Relaxed crystal structures

W (Im-3m), relaxed in PBE:
{"group": "Im-3m", "cell": {"a": 3.184}, "sites": [["W", "2a", 0, 0, 0]]}

ScZr2W6 (P-3m1), relaxed in PBE:
{"group": "P-3m1", "cell": {"a": 5.411, "c": 13.242}, "sites": [["Sc", "2d", "1/3", "2/3", 0.0415], ["Zr", "2d", "1/3", "2/3", 0.2914], ["Zr", "2c", 0, 0, 0.375], ["W", "1a", 0, 0, 0], ["W", "6i", 0.8332, 0.1668, 0.1664], ["W", "2d", "1/3", "2/3", 0.6665], ["W", "3f", 0.5, 0, 0.5]]}

YHf2W6 (P-3m1), relaxed in PBE:
{"group": "P-3m1", "cell": {"a": 5.433, "c": 13.351}, "sites": [["Y", "2d", "1/3", "2/3", 0.0431], ["Hf", "2d", "1/3", "2/3", 0.2966], ["Hf", "2c", 0, 0, 0.378], ["W", "1a", 0, 0, 0], ["W", "6i", 0.8344, 0.1656, 0.173], ["W", "2d", "1/3", "2/3", 0.6633], ["W", "3f", 0.5, 0, 0.5]]}

Y2Hf4W9Re3 (P-3m1), relaxed in PBE:
{"group": "P-3m1", "cell": {"a": 5.423, "c": 13.188}, "sites": [["Y", "2d", "1/3", "2/3", 0.0422], ["Hf", "2d", "1/3", "2/3", 0.2966], ["Hf", "2c", 0, 0, 0.3773], ["Re", "1a", 0, 0, 0], ["W", "6i", 0.8342, 0.1658, 0.1726], ["Re", "2d", "1/3", "2/3", 0.6637], ["W", "3f", 0.5, 0, 0.5]]}

W (Pm-3n), relaxed in PBE:
{"group": "Pm-3n", "cell": {"a": 5.08}, "sites": [["W", "2a", 0, 0, 0], ["W", "6c", 0.25, 0, 0.5]]}

Ce2Hf4W9Re3 (P-3m1), relaxed in PBE:
{"group": "P-3m1", "cell": {"a": 5.4, "c": 13.388}, "sites": [["Ce", "2d", "1/3", "2/3", 0.0388], ["Hf", "2d", "1/3", "2/3", 0.2983], ["Hf", "2c", 0, 0, 0.3784], ["Re", "1a", 0, 0, 0], ["W", "6i", 0.8349, 0.1651, 0.1769], ["Re", "2d", "1/3", "2/3", 0.6614], ["W", "3f", 0.5, 0, 0.5]]}

CeHf2W6 (P-3m1), no spin, relaxed in PBE:
{"group": "P-3m1", "cell": {"a": 5.416, "c": 13.496}, "sites": [["Ce", "2d", "1/3", "2/3", 0.0394], ["Hf", "2d", "1/3", "2/3", 0.2973], ["Hf", "2c", 0, 0, 0.3785], ["W", "1a", 0, 0, 0], ["W", "6i", 0.835, 0.165, 0.1766], ["W", "2d", "1/3", "2/3", 0.6615], ["W", "3f", 0.5, 0, 0.5]]}

Y2Hf4W9Re3 (C2/m), relaxed in PBE:
{"group": "C2/m", "cell": {"a": 9.309, "b": 5.426, "c": 13.302, "beta": 89.62}, "sites": [["Y", "4i", 0.3326, 0, 0.0431], ["Hf", "4i", 0.3347, 0, 0.296], ["Hf", "4i", -0.0002, 0, 0.3779], ["W", "2a", 0, 0, 0], ["Re", "4i", 0.8351, 0, 0.1723], ["W", "8j", 0.0836, 0.751, 0.1726], ["W", "4i", 0.3331, 0, 0.6637], ["Re", "2d", 0, 0.5, 0.5], ["W", "4f", 0.25, 0.25, 0.5]]}
